Relaxed point defects in Mg3Cd5O8 (R-3m)

Each is one defect in a periodic cell, named by the atoms that it adds and removes. Nearby atoms may have rearranged, and its site needn't be the most stable one. Unless it was free, the lattice is the bulk crystal's, which may come from another functional.

One interstitial O atom (Cd30Mg18O49, charge -2), loosely relaxed in r2SCAN:
97
Lattice="3.2011 -9.2409 5.2814 -6.4023 -7.3927 -5.2814 6.4023 -7.3927 -5.2814" pbc="T T T"
Cd 0.006 -14.765 -10.544
Cd 0.004 -16.629 -7.928
Cd 1.616 -13.853 -7.929
O 1.666 -17.462 -6.553
O 3.221 -14.83 -6.533
O 1.523 -11.959 -6.486
O -0.001 -9.364 -6.476
O 3.225 -9.276 -6.461
O -0.009 -14.794 -6.44
O -3.222 -9.247 -6.425
O -1.449 -11.932 -6.183
Mg 1.716 -21.21 -5.349
Mg 3.265 -18.374 -5.326
Mg -1.591 -15.733 -5.251
Mg 1.608 -15.72 -5.303
Cd -3.179 -12.93 -5.284
Mg 0.006 -12.937 -5.256
Cd 3.208 -12.934 -5.299
Mg -1.57 -10.155 -5.269
Mg 1.559 -10.232 -5.315
Mg 4.805 -10.184 -5.285
Mg 3.152 -7.52 -5.3
Cd 0.039 -18.501 -5.25
Mg -4.811 -10.15 -5.25
Cd 0.111 -7.359 -5.241
O 3.59 -22.135 -4.181
O 1.858 -19.048 -4.159
O 3.256 -16.522 -4.228
O 4.767 -19.435 -4.099
O -0.011 -16.532 -4.112
O 1.531 -13.911 -4.115
O 4.922 -13.865 -4.112
O 3.253 -11.051 -4.068
O 6.401 -11.086 -4.097
O 1.615 -8.619 -4.107
O -4.713 -8.382 -4.105
O -1.648 -8.368 -4.115
O 4.725 -8.405 -4.093
O -1.535 -13.954 -4.043
O 0.05 -11.145 -4.016
O -3.224 -10.999 -4.041
O 1.243 -21.435 -3.543
Cd 3.047 -20.418 -2.705
Cd 6.375 -20.351 -2.662
Cd 4.747 -17.64 -2.709
Cd 0.034 -14.799 -2.655
Cd 3.19 -14.782 -2.706
Cd -1.592 -12.024 -2.67
Cd -3.177 -9.214 -2.667
Cd -1.6 -6.459 -2.671
Cd -1.587 -17.558 -2.64
Cd 1.652 -17.521 -2.614
Cd -3.184 -14.803 -2.633
Cd 6.403 -14.801 -2.628
Cd -4.797 -12.002 -2.638
Cd 1.637 -12.01 -2.629
Cd 4.827 -12.022 -2.62
Cd 0.013 -9.255 -2.644
Cd 3.192 -9.257 -2.647
Cd 4.768 -6.568 -2.568
Cd 1.554 -6.491 -2.559
Cd -0.016 -3.702 -2.642
Cd 3.105 -3.648 -2.537
O 4.767 -15.789 -1.479
O -1.482 -15.703 -1.255
O 1.546 -15.702 -1.217
O 7.933 -15.658 -1.181
O 0.03 -13.027 -1.209
O 6.418 -13.047 -1.166
O -3.17 -12.912 -1.201
O 3.205 -12.942 -1.173
O -1.639 -10.092 -1.223
O 1.71 -10.127 -1.167
O 4.74 -10.141 -1.186
O 0.022 -7.378 -1.159
O -1.522 -4.566 -1.191
O -0.001 -1.929 -1.189
O 3.207 -7.535 -1.13
O 1.484 -4.555 -1.128
Mg 0.02 -16.634 -0.013
Mg -1.493 -13.858 -0.026
Mg 1.581 -13.866 -0.01
Mg 4.716 -13.854 0.02
Cd 0.02 -11.076 -0.012
Mg 3.206 -11.079 0.016
Mg -1.564 -8.281 0
Mg 1.625 -8.329 0.027
Mg 0.004 -5.523 0.023
O 5.658 -15.256 0.94
O 0.066 -14.783 1.124
O 3.006 -14.648 1.177
O 1.674 -12.023 1.199
O 4.698 -12.047 1.192
O 3.207 -9.26 1.192
O 0.046 -9.134 1.164
O 1.545 -6.505 1.212
Cd 1.588 -10.17 2.651

One interstitial Mg atom (Cd30Mg19O48, charge +2), loosely relaxed in r2SCAN:
97
Lattice="3.2011 -9.2409 5.2814 -6.4023 -7.3927 -5.2814 6.4023 -7.3927 -5.2814" pbc="T T T"
Cd 0.032 -14.755 -10.493
Cd 1.545 -13.954 -7.915
Cd -1.605 -13.842 -7.921
Cd 3.199 -11.564 -7.764
O 1.667 -17.508 -6.48
O -0.019 -14.801 -6.465
O 3.196 -14.843 -6.502
O -1.516 -11.959 -6.48
O 1.489 -11.987 -6.424
O -3.208 -9.253 -6.445
O -0.033 -9.343 -6.425
Mg 1.609 -21.218 -5.263
Mg 3.203 -18.458 -5.287
Mg 1.583 -15.719 -5.291
Mg 4.801 -15.735 -5.269
Mg -0.017 -12.947 -5.295
Mg -1.619 -10.175 -5.291
Mg 1.603 -10.159 -5.306
Mg 4.827 -10.179 -5.286
Mg -3.209 -7.42 -5.281
Cd 3.217 -12.985 -5.218
Cd -0.038 -7.355 -5.217
O 3.243 -22.052 -4.063
O 1.703 -19.424 -4.076
O 4.852 -19.388 -4.051
O 3.166 -16.604 -4.138
O -0.007 -16.545 -4.112
O 4.885 -13.958 -4.057
O -1.52 -13.898 -4.115
O 1.504 -13.912 -4.097
O 0.001 -11.085 -4.069
O 6.402 -11.114 -4.102
O -3.217 -11.02 -4.098
O 3.214 -10.983 -4.146
O -4.727 -8.389 -4.091
O -1.691 -8.383 -4.088
O 4.719 -8.355 -4.145
O 1.695 -8.347 -4.142
Cd -1.528 -17.573 -2.658
Cd 1.518 -17.57 -2.655
Cd -0.011 -14.806 -2.664
Cd -1.644 -12.018 -2.716
Cd 1.646 -12.011 -2.723
Cd -3.226 -9.254 -2.652
Cd 0.027 -9.199 -2.714
Cd 3.231 -9.221 -2.681
Cd 3.232 -20.301 -2.64
Cd 6.411 -14.813 -2.634
Cd -3.151 -14.682 -2.648
Cd 3.147 -14.7 -2.623
Cd 4.818 -12.013 -2.633
Cd 7.991 -12.013 -2.632
Cd 6.385 -9.271 -2.647
Cd -1.551 -6.563 -2.619
Cd 1.61 -6.452 -2.633
Cd 3.199 -3.706 -2.63
Cd 4.422 -17.316 -2.462
O 6.394 -18.468 -1.365
O -1.557 -15.695 -1.231
O 1.54 -15.695 -1.225
O -0.006 -13.107 -1.216
O 6.404 -13.019 -1.196
O 3.161 -12.9 -1.159
O -1.732 -10.076 -1.204
O 1.741 -10.086 -1.232
O 4.727 -10.128 -1.218
O 3.204 -7.476 -1.222
O -1.485 -4.62 -1.151
O 1.507 -4.587 -1.204
O 0.025 -1.958 -1.154
O 4.87 -15.593 -1.136
O 7.936 -15.592 -1.134
O -3.165 -12.897 -1.147
O 0.016 -7.445 -1.147
Cd 0.004 -11.095 -0.444
Mg 6.407 -16.589 0.008
Mg -1.586 -13.854 0.003
Mg 1.572 -13.857 0.003
Mg 4.8 -13.829 0.018
Mg 3.202 -11.066 -0.017
Cd 6.399 -11.094 -0.012
Mg 1.625 -8.329 -0.01
Mg 4.801 -8.317 -0.027
Mg 0.02 -5.564 0.015
Cd 3.189 -5.55 -0.03
Mg 1.596 -2.796 0.003
O -0.006 -14.853 1.125
O 3.236 -9.221 1.132
O 6.403 -14.759 1.192
O 3.154 -14.669 1.222
O 1.549 -12.005 1.222
O 4.696 -12.039 1.198
O 0.009 -9.295 1.244
O 1.533 -6.551 1.209
Mg 0.005 -11.097 1.966
Cd 3.168 -12.914 2.637
Cd 1.985 -9.912 2.816

One interstitial Cd atom (Cd31Mg18O48, charge +2), loosely relaxed in r2SCAN:
97
Lattice="3.2011 -9.2409 5.2814 -6.4023 -7.3927 -5.2814 6.4023 -7.3927 -5.2814" pbc="T T T"
Cd -2.1 -12.437 -8.1
Cd 0.231 -16.976 -7.912
Cd 1.627 -13.847 -7.874
O 3.23 -14.885 -6.466
O 1.554 -11.968 -6.457
O -0.002 -9.291 -6.455
O 3.184 -9.254 -6.529
O 1.749 -17.557 -6.384
O 0.124 -14.789 -6.256
O -1.386 -11.881 -6.251
O -3.189 -9.125 -6.285
Mg 3.261 -18.464 -5.304
Cd 3.216 -12.953 -5.291
Cd -3.168 -12.92 -5.301
Mg 1.61 -10.16 -5.28
Mg 4.804 -10.21 -5.334
Mg -1.567 -15.721 -5.191
Mg 1.669 -15.724 -5.243
Mg 0.058 -12.935 -5.226
Mg -4.798 -10.141 -5.243
Mg -1.579 -10.104 -5.226
O 4.642 -8.451 -4.301
O 6.429 -11.139 -4.206
O 4.708 -19.445 -4.133
O 3.192 -16.67 -4.099
O 4.896 -13.913 -4.128
O 0.044 -11.065 -4.054
O 3.225 -11.021 -4.122
O 1.679 -8.361 -4.119
O -1.671 -8.323 -4.054
O 3.073 -22.144 -3.956
O -0.036 -16.617 -3.987
O -1.536 -13.922 -4.036
O 1.557 -13.918 -4.047
O -3.224 -10.997 -4.043
O -4.813 -8.365 -3.993
O 1.523 -19.582 -3.931
Cd 4.816 -17.527 -2.673
Cd 3.203 -14.78 -2.657
Cd 6.396 -14.782 -2.697
Cd -3.216 -14.73 -2.667
Cd 4.788 -12.036 -2.695
Cd 3.13 -9.313 -2.69
Cd 1.601 -6.461 -2.7
Cd 3.349 -20.224 -2.594
Cd 1.629 -17.518 -2.587
Cd -1.735 -17.305 -2.602
Cd 0.022 -14.765 -2.612
Cd -1.577 -11.997 -2.635
Cd 1.6 -12.019 -2.639
Cd -3.163 -9.225 -2.623
Cd 0.012 -9.218 -2.639
Cd -1.589 -6.46 -2.643
Cd 5.146 -7.393 -2.549
O 4.848 -15.654 -1.275
O 7.962 -15.65 -1.284
O 6.424 -12.969 -1.297
O 4.82 -10.005 -1.299
O 3.269 -7.431 -1.283
O 1.612 -4.532 -1.286
O 0.081 -1.916 -1.267
O 1.516 -15.634 -1.171
O -0.012 -13.01 -1.189
O 3.191 -12.906 -1.222
O -1.655 -10.112 -1.2
O 1.697 -10.1 -1.188
O 0.045 -7.368 -1.204
O -1.503 -4.582 -1.216
O -1.541 -15.597 -1.119
O -3.218 -12.934 -1.124
Mg 7.965 -13.858 -0.18
Mg 6.362 -16.663 -0.082
Mg 4.743 -13.844 -0.073
Mg 0.013 -16.568 0.038
Cd 3.205 -16.606 -0.001
Cd 9.586 -16.62 -0.008
Mg -1.592 -13.83 -0.003
Mg 1.592 -13.842 -0.017
Cd 0.005 -11.073 -0.019
Mg 3.161 -11.066 -0.031
Cd 6.403 -11.094 -0.009
Mg -1.573 -8.307 -0.018
Mg 1.609 -8.3 -0.032
Mg 0.013 -5.559 -0.037
O 6.274 -14.842 0.911
O 4.617 -12.036 1.019
O 3.196 -9.207 1.104
O 1.546 -6.51 1.126
O -0.034 -14.77 1.195
O 3.182 -14.675 1.168
O 1.656 -12.039 1.171
O 0.009 -9.14 1.157
Cd 0.015 -12.937 2.623
Cd 3.145 -12.938 2.597
Cd 1.581 -10.156 2.596
Cd 1.664 -4.697 2.595
Cd 5.942 -12.31 2.674

O in place of one Mg atom (Cd30Mg17O49, charge -2), loosely relaxed in r2SCAN:
96
Lattice="3.2011 -9.2409 5.2814 -6.4023 -7.3927 -5.2814 6.4023 -7.3927 -5.2814" pbc="T T T"
Cd 1.637 -13.874 -8.001
Cd 1.589 -19.347 -7.903
Cd -1.554 -13.878 -7.931
Cd -0.009 -11.072 -7.908
O -2.595 -9.561 -6.659
O 3.214 -14.874 -6.492
O -1.446 -12.068 -6.469
O 1.535 -11.99 -6.481
O 1.685 -17.504 -6.442
O 0 -14.779 -6.403
O 0.13 -9.347 -6.444
O 3.197 -9.246 -6.434
O -3.825 -8.893 -6.197
Mg 1.631 -21.242 -5.288
Mg 3.2 -18.467 -5.295
Mg -1.6 -15.658 -5.252
Mg 1.602 -15.689 -5.307
Mg 0.029 -12.977 -5.28
Cd -3.185 -12.9 -5.304
Cd 3.198 -12.939 -5.309
Mg 1.626 -10.162 -5.272
Mg 4.77 -10.147 -5.266
Mg 3.198 -7.38 -5.265
Cd 0.013 -18.482 -5.234
Mg -1.448 -10.215 -5.176
O 3.2 -22.073 -4.093
O 1.696 -19.46 -4.11
O 4.696 -19.404 -4.085
O 3.229 -16.623 -4.146
O -0.003 -16.532 -4.078
O -1.514 -13.884 -4.079
O 1.527 -13.915 -4.092
O 4.879 -13.915 -4.096
O 0.056 -11.154 -4.094
O 6.354 -11.158 -4.097
O -3.201 -10.998 -4.092
O 3.208 -11 -4.075
O 1.691 -8.333 -4.085
O 4.693 -8.325 -4.082
O -1.461 -8.51 -3.927
O -5.01 -8.484 -3.834
Cd 1.682 -17.43 -2.679
Cd 3.27 -14.725 -2.688
Cd -3.214 -9.197 -2.716
Cd -1.652 -6.498 -2.738
Cd 3.192 -3.791 -2.704
Cd 6.399 -20.275 -2.604
Cd 4.805 -17.539 -2.622
Cd -0.015 -14.826 -2.558
Cd 6.401 -14.773 -2.625
Cd 1.609 -12.054 -2.632
Cd -1.599 -12.019 -2.623
Cd 4.797 -12.007 -2.63
Cd 0.07 -9.278 -2.567
Cd 3.194 -9.222 -2.637
Cd 1.564 -6.48 -2.646
Cd -0.015 -3.677 -2.624
Cd 6.295 -9.265 -2.519
O 1.728 -15.503 -1.336
O -1.764 -15.44 -1.332
O 4.887 -15.663 -1.176
O 7.901 -15.66 -1.166
O 0.014 -12.998 -1.186
O 6.386 -13.01 -1.191
O 3.237 -12.862 -1.156
O -3.244 -12.848 -1.177
O -1.683 -10.125 -1.194
O 1.683 -10.112 -1.183
O 3.19 -7.462 -1.188
O -1.52 -4.603 -1.191
O 1.513 -4.559 -1.187
O -0.143 -1.95 -1.155
O 4.706 -10.106 -1.148
O 0.007 -7.371 -1.146
Cd -3.102 -16.634 -0.011
Cd 3.118 -16.644 -0.01
Mg -1.588 -13.867 0.008
Mg 1.575 -13.878 0.007
Mg 4.779 -13.859 -0.003
Cd -0.007 -11.087 0.028
Mg 3.195 -11.078 0.014
Mg -1.602 -8.321 -0.034
Mg 1.598 -8.296 0.004
Mg -0.024 -5.553 -0.016
Mg 1.452 -2.781 0.108
O 3.18 -9.221 1.144
O 6.387 -14.788 1.165
O 3.199 -14.682 1.193
O 1.707 -11.995 1.197
O 4.726 -12.041 1.221
O 0.007 -9.135 1.204
O 1.513 -6.489 1.186
O 0.003 -14.581 1.261
Cd 4.722 -10.05 2.604
Cd 3.118 -7.295 2.597
Cd 1.594 -10.133 2.672

O in place of one Mg atom (Cd30Mg17O49, charge -4), loosely relaxed in r2SCAN:
96
Lattice="3.2011 -9.2409 5.2814 -6.4023 -7.3927 -5.2814 6.4023 -7.3927 -5.2814" pbc="T T T"
Cd 1.592 -13.801 -7.87
O -3.195 -9.485 -6.582
O -1.483 -12.037 -6.517
O 1.513 -11.966 -6.47
O 0.02 -9.347 -6.509
O 1.684 -17.525 -6.446
O -0.014 -14.776 -6.423
O 3.209 -9.227 -6.428
O 3.204 -14.954 -6.295
Mg 1.637 -21.262 -5.319
Cd 0.023 -18.494 -5.252
Mg 3.17 -18.438 -5.308
Mg 1.633 -15.73 -5.26
Mg 0.013 -12.968 -5.272
Cd 3.215 -12.966 -5.325
Mg -1.578 -10.231 -5.313
Mg 1.56 -10.156 -5.266
Mg 4.871 -10.173 -5.255
Cd -0.14 -7.414 -5.257
Mg -1.601 -15.681 -5.232
Cd -6.132 -7.441 -5.182
O 0.08 -11.211 -4.174
O 3.184 -22.068 -4.131
O 1.656 -19.492 -4.103
O 4.586 -19.289 -4.113
O 3.129 -16.686 -4.055
O -0.011 -16.55 -4.071
O 4.879 -13.984 -4.081
O -1.513 -13.904 -4.119
O 1.517 -13.921 -4.105
O 6.276 -11.348 -4.14
O -3.187 -11.084 -4.132
O 3.213 -11.011 -4.112
O 1.716 -8.339 -4.132
O 4.707 -8.343 -4.12
O -5.179 -8.995 -4.021
O -1.3 -8.765 -4.013
O -3.4 -7.17 -3.893
Cd -3.24 -9.081 -2.835
Cd -1.754 -6.418 -2.83
Cd 3.214 -20.322 -2.679
Cd 3.25 -14.78 -2.717
Cd 1.626 -12.029 -2.699
Cd -4.817 -11.914 -2.684
Cd -1.616 -11.935 -2.682
Cd 3.197 -9.24 -2.681
Cd 1.535 -6.519 -2.685
Cd 4.838 -6.5 -2.692
Cd 4.765 -17.523 -2.639
Cd 0 -14.8 -2.588
Cd 6.428 -14.805 -2.629
Cd 4.797 -12.06 -2.648
Cd 6.406 -20.167 -2.545
Cd -1.552 -17.525 -2.546
Cd 1.547 -17.534 -2.532
Cd 0.063 -9.33 -2.53
Cd 6.295 -9.302 -2.502
O -0.001 -12.893 -1.382
O -1.705 -15.511 -1.347
O 1.724 -15.484 -1.335
O 4.887 -15.685 -1.181
O 7.946 -15.697 -1.169
O 6.405 -13.043 -1.2
O -3.25 -12.878 -1.204
O 3.246 -12.855 -1.183
O -1.708 -10.126 -1.184
O 1.697 -10.094 -1.192
O 4.71 -10.1 -1.16
O 3.204 -7.491 -1.234
O -0.003 -7.387 -1.174
O 1.487 -4.657 -1.235
O -1.511 -4.62 -1.228
O -0.003 -1.968 -1.237
Mg 1.644 -13.787 -0.071
Mg -1.615 -8.356 -0.051
Cd 3.21 -5.577 -0.051
Mg 1.63 -2.898 -0.094
Mg 6.42 -16.641 -0.006
Mg 4.806 -13.874 -0.023
Mg -1.569 -13.829 -0.018
Mg 3.252 -11.025 0.011
Mg 1.603 -8.325 -0.005
Mg -0.036 -5.623 -0.045
Cd -0.006 -11.162 0.06
O 3.225 -14.665 1.144
O 0.081 -13.946 1.066
O 3.245 -9.187 1.145
O 6.395 -14.807 1.151
O 4.75 -12.056 1.176
O 1.836 -11.816 1.177
O 0.002 -9.155 1.182
O 1.526 -6.548 1.169
Cd 6.41 -13.024 2.567
Cd 3.175 -12.938 2.592
Cd 3.159 -7.313 2.602
Cd 1.671 -10.099 2.664

O in place of one Mg atom (Cd30Mg17O49, charge -3, atomic moments summing to 0.9 μB), loosely relaxed in r2SCAN:
96
Lattice="3.2011 -9.2409 5.2814 -6.4023 -7.3927 -5.2814 6.4023 -7.3927 -5.2814" pbc="T T T"
Cd 1.514 -13.847 -7.816
O -3.196 -9.471 -6.565
O 1.688 -17.525 -6.456
O -1.483 -12.034 -6.506
O 1.517 -11.965 -6.475
O 0.012 -9.343 -6.495
O 3.201 -14.943 -6.376
O -0.022 -14.791 -6.424
O 3.208 -9.237 -6.445
Mg 1.639 -21.263 -5.309
Cd 0.018 -18.495 -5.252
Mg 3.184 -18.456 -5.299
Mg 1.627 -15.743 -5.262
Mg -0.003 -12.957 -5.258
Cd 3.211 -12.96 -5.323
Mg -1.59 -10.196 -5.295
Mg 1.571 -10.162 -5.275
Mg 4.846 -10.174 -5.272
Cd -0.104 -7.409 -5.277
Mg -1.601 -15.694 -5.239
Cd -6.185 -7.427 -5.216
O 0.061 -11.177 -4.156
O 3.19 -22.081 -4.112
O 1.668 -19.477 -4.1
O 4.645 -19.345 -4.102
O 3.161 -16.68 -4.083
O -0.003 -16.553 -4.071
O 4.877 -13.967 -4.097
O -1.513 -13.903 -4.113
O 1.52 -13.92 -4.12
O 6.302 -11.283 -4.139
O -3.184 -11.062 -4.112
O 3.211 -11.012 -4.11
O 4.72 -8.352 -4.115
O 1.71 -8.348 -4.127
O -5.069 -8.868 -3.996
O -1.377 -8.661 -3.981
O -3.471 -6.952 -4.012
Cd -3.227 -9.091 -2.803
Cd -1.694 -6.489 -2.788
Cd 3.204 -20.319 -2.669
Cd 3.261 -14.776 -2.721
Cd -1.615 -11.964 -2.665
Cd 1.626 -12.037 -2.693
Cd -4.806 -11.939 -2.669
Cd 3.203 -9.243 -2.674
Cd 1.549 -6.512 -2.677
Cd 4.811 -6.498 -2.68
Cd 6.404 -20.208 -2.571
Cd 4.774 -17.532 -2.642
Cd 0.004 -14.804 -2.592
Cd 6.425 -14.803 -2.633
Cd 4.802 -12.053 -2.648
Cd 0.063 -9.328 -2.565
Cd -1.552 -17.528 -2.546
Cd 1.552 -17.534 -2.541
Cd 6.302 -9.324 -2.54
O -1.712 -15.517 -1.359
O 1.73 -15.499 -1.346
O 0.014 -12.917 -1.343
O 4.897 -15.684 -1.183
O 7.942 -15.698 -1.168
O 6.411 -13.039 -1.203
O -3.237 -12.888 -1.188
O 3.245 -12.865 -1.179
O -1.706 -10.125 -1.194
O 1.695 -10.1 -1.199
O 4.717 -10.11 -1.171
O 3.198 -7.489 -1.226
O -0.015 -7.387 -1.184
O -1.525 -4.624 -1.236
O 1.488 -4.649 -1.22
O -0.004 -1.966 -1.219
Mg 1.665 -13.805 -0.08
Mg -1.617 -8.354 -0.05
Mg 1.619 -2.868 -0.064
Mg 6.421 -16.644 -0.011
Mg -1.57 -13.859 -0.023
Mg 4.811 -13.872 -0.019
Cd -0.004 -11.129 0.03
Mg 3.238 -11.042 0.016
Mg 1.604 -8.324 -0.008
Mg -0.03 -5.602 -0.04
Cd 3.211 -5.564 -0.042
O 0.104 -14.109 1.069
O 3.233 -9.209 1.144
O 6.396 -14.801 1.156
O 3.216 -14.683 1.155
O 4.738 -12.058 1.182
O 1.787 -11.881 1.178
O 0.002 -9.151 1.179
O 1.522 -6.537 1.169
Cd 6.408 -13.01 2.58
Cd 3.181 -12.944 2.604
Cd 3.151 -7.325 2.593
Cd 1.661 -10.115 2.655

O in place of one Cd atom (Cd29Mg18O49, charge +2), loosely relaxed in r2SCAN:
96
Lattice="3.2011 -9.2409 5.2814 -6.4023 -7.3927 -5.2814 6.4023 -7.3927 -5.2814" pbc="T T T"
Cd -1.538 -13.874 -8.032
Cd 1.536 -13.872 -8.026
O 1.684 -17.512 -6.506
O 3.203 -14.854 -6.498
O -0.003 -14.791 -6.484
O -1.538 -11.98 -6.483
O 1.534 -11.976 -6.475
O 0.003 -9.344 -6.491
O -3.233 -9.241 -6.469
O 3.227 -9.236 -6.465
Mg 1.645 -21.316 -5.281
Mg 3.187 -18.495 -5.287
Mg -1.597 -15.694 -5.305
Mg 1.597 -15.713 -5.315
Mg -0.014 -12.948 -5.318
Cd 3.194 -12.94 -5.308
Mg -1.586 -10.185 -5.3
Mg 1.574 -10.179 -5.293
Mg -4.721 -10.19 -5.222
Mg 4.715 -10.177 -5.212
O 3.206 -22.06 -4.095
O 1.665 -19.433 -4.106
O 4.738 -19.423 -4.107
O 3.199 -16.622 -4.124
O 0.011 -16.539 -4.125
O -1.527 -13.926 -4.093
O 1.513 -13.917 -4.083
O 4.876 -13.891 -4.097
O -0.006 -11.097 -4.105
O 6.396 -11.063 -4.106
O -3.187 -11.021 -4.08
O 3.173 -11.022 -4.068
O -1.68 -8.369 -4.112
O 1.665 -8.372 -4.105
O -4.634 -8.425 -4.049
O 4.627 -8.427 -4.034
Cd 0.017 -20.337 -2.653
Cd 3.197 -20.341 -2.66
Cd 1.608 -17.57 -2.659
Cd 4.786 -17.562 -2.652
Cd -1.555 -17.525 -2.677
Cd 0.013 -14.784 -2.662
Cd 6.381 -14.768 -2.663
Cd -1.605 -12.052 -2.657
Cd -0.007 -9.233 -2.66
Cd 6.398 -9.202 -2.703
Cd -1.613 -6.459 -2.659
Cd 1.607 -6.458 -2.654
Cd 6.378 -20.336 -2.647
Cd 3.198 -14.786 -2.649
Cd 1.589 -12.023 -2.647
Cd 4.797 -12.003 -2.627
Cd 8.002 -12.03 -2.636
Cd -3.171 -9.25 -2.632
Cd 3.158 -9.246 -2.617
O -1.452 -15.673 -1.254
O 7.856 -15.667 -1.259
O 1.528 -15.682 -1.209
O 4.866 -15.678 -1.215
O -3.199 -12.951 -1.189
O 0.001 -13.027 -1.198
O 6.387 -13.029 -1.201
O 3.189 -12.934 -1.17
O -1.687 -10.105 -1.223
O 1.671 -10.111 -1.195
O 4.705 -10.118 -1.193
O 3.183 -7.481 -1.202
O -0.008 -7.359 -1.209
O -1.51 -4.487 -1.178
O 1.495 -4.493 -1.19
O 0.001 -1.716 -0.958
O 0.034 -0.522 -0.232
Mg -0.032 -16.646 -0.023
Cd 3.199 -16.641 -0.012
Mg 6.44 -16.641 -0.018
Mg -1.646 -13.921 0.001
Mg 1.595 -13.875 -0.004
Mg 4.801 -13.872 -0.005
Cd -0.009 -11.092 -0.016
Mg 3.205 -11.084 0.017
Cd 6.404 -11.089 -0.024
Mg -1.611 -8.306 -0.013
Mg 1.588 -8.287 -0.002
Cd 3.202 -5.561 -0.017
Mg 0.003 -5.505 -0.009
O -0.022 -9.134 1.146
O 0.005 -14.789 1.163
O 6.392 -14.797 1.161
O 3.196 -14.704 1.181
O 1.678 -12.021 1.229
O 4.712 -12.035 1.226
O 3.188 -9.259 1.207
O 1.513 -6.501 1.179
Cd 3.194 -12.957 2.61
Cd 1.549 -10.122 2.619
Cd 3.2 -7.458 2.716

O in place of one Cd atom (Cd29Mg18O49, charge -4), loosely relaxed in r2SCAN:
96
Lattice="3.2011 -9.2409 5.2814 -6.4023 -7.3927 -5.2814 6.4023 -7.3927 -5.2814" pbc="T T T"
Cd 1.665 -13.892 -8.181
Cd -1.615 -13.834 -7.779
O -1.652 -11.759 -6.669
O 0.233 -14.784 -6.649
O 3.28 -14.899 -6.495
O 1.564 -11.937 -6.534
O 0.03 -9.318 -6.483
O 3.212 -9.246 -6.455
O 1.707 -17.532 -6.42
O -3.179 -9.195 -6.403
Mg 0.212 -13.008 -5.413
Cd 3.227 -12.952 -5.352
Mg 3.221 -18.499 -5.279
Mg 1.613 -15.684 -5.3
Mg 4.801 -15.717 -5.272
Mg -1.573 -10.206 -5.318
Mg 1.611 -10.178 -5.31
Mg 4.793 -10.179 -5.269
Mg -4.799 -10.113 -5.303
Cd 0.027 -7.407 -5.259
Mg 3.194 -7.399 -5.255
Mg 1.59 -21.232 -5.216
Mg -1.563 -15.683 -5.203
Mg -2.975 -7.485 -5.185
Cd 6.327 -7.45 -5.179
O -1.427 -13.779 -4.844
O 0.055 -16.531 -4.182
O 1.597 -13.895 -4.171
O 0.051 -11.117 -4.18
O 1.662 -19.375 -4.063
O 3.229 -16.61 -4.097
O 4.86 -13.919 -4.096
O 6.371 -11.154 -4.058
O -3.12 -11.077 -4.061
O 3.189 -11.04 -4.09
O 1.67 -8.398 -4.105
O 4.669 -8.4 -4.073
O 3.01 -22.132 -3.987
O 4.736 -19.37 -4.03
O -1.601 -8.447 -4.043
O -4.749 -8.624 -3.923
O -2.948 -5.541 -3.936
Cd -1.448 -12.434 -2.957
Cd 3.218 -20.317 -2.697
Cd 3.177 -9.292 -2.653
Cd 1.601 -6.457 -2.67
Cd 1.577 -17.486 -2.648
Cd 4.807 -17.54 -2.628
Cd 3.024 -14.799 -2.646
Cd 6.314 -14.779 -2.64
Cd 1.545 -12.156 -2.65
Cd -4.75 -11.967 -2.61
Cd 4.774 -12.043 -2.636
Cd -0.002 -9.356 -2.627
Cd -3.139 -9.337 -2.589
Cd 6.397 -9.284 -2.593
Cd -1.51 -6.493 -2.568
Cd -1.3 -16.713 -2.438
O -1.555 -14.503 -2.419
O 3.085 -7.512 -1.296
O 4.866 -15.674 -1.193
O 7.855 -15.697 -1.172
O 3.237 -12.961 -1.179
O 6.404 -13.027 -1.207
O 1.685 -10.142 -1.199
O 4.721 -10.105 -1.195
O 0.018 -7.411 -1.173
O -1.483 -4.551 -1.162
O 1.474 -4.534 -1.166
O 1.576 -15.712 -1.13
O 0.163 -12.96 -1.095
O -3.315 -12.87 -1.057
O -1.638 -10.085 -1.132
O -0.049 -1.951 -1.126
Mg -1.503 -13.969 -0.516
O -1.397 -15.914 -0.403
Cd 3.147 -5.508 -0.11
Mg 1.613 -13.894 -0.006
Mg 4.807 -13.871 -0.002
Cd 0.003 -11.095 0.015
Mg 3.236 -11.073 0.041
Cd 6.386 -11.075 0.018
Mg 1.592 -8.335 -0.046
Mg -0.015 -5.518 0.02
O 4.729 -12.123 1.119
O 3.213 -9.234 1.134
O 1.44 -6.497 1.125
O 6.365 -14.796 1.157
O 3.255 -14.69 1.219
O 1.735 -12.016 1.223
O 0.053 -9.144 1.217
Cd 0.018 -12.921 2.606
Cd 3.244 -12.862 2.645
Cd 6.329 -12.788 2.599
Cd 2.842 -7.344 2.592
Cd 1.691 -10.175 2.658
